Relaxed structures: PtSe2 on ZrS2

In the stack, the two sheets are strained by up to about 3% to share a cell.

The stack (Pt7S14Se14Zr7), relaxed in r2SCAN+rVV10:
42
Lattice="9.7461 0 0 -4.873 8.4403 0 0 0 22.8979" pbc="T T F"
S 4.175 0.802 7.002
S 0.698 2.01 7.002
S 6.963 3.216 7.002
S 3.479 4.423 7.002
S 0 5.626 7.004
S -3.482 6.832 7.001
S 2.785 8.039 7.002
Zr 0 0 8.442
Zr 6.265 1.206 8.44
Zr 2.785 2.412 8.441
Zr -0.695 3.616 8.441
Zr 5.569 4.823 8.441
Zr 2.088 6.03 8.441
Zr -1.394 7.234 8.442
S 2.089 0.399 9.884
S 8.355 1.611 9.88
S 4.87 2.812 9.87
S 1.392 4.018 9.886
S -2.091 5.227 9.884
S 4.178 6.431 9.886
S 0.701 7.637 9.879
Se 7.964 0.566 13.243
Se 1.7 1.783 13.24
Se -1.078 4.187 13.24
Se 2.398 5.395 13.239
Se 5.882 6.601 13.237
Se -0.392 7.806 13.243
Se 5.187 2.986 13.253
Pt 0.309 0.169 14.568
Pt 3.789 1.376 14.572
Pt 7.273 2.581 14.572
Pt 1.007 3.788 14.573
Pt 4.488 4.995 14.571
Pt -1.779 6.198 14.571
Pt 1.701 7.403 14.571
Se 5.879 0.973 15.901
Se -0.386 2.179 15.902
Se 3.096 3.386 15.902
Se 6.575 4.591 15.902
Se 0.31 5.797 15.904
Se 3.79 7.004 15.901
Se -2.476 8.208 15.9
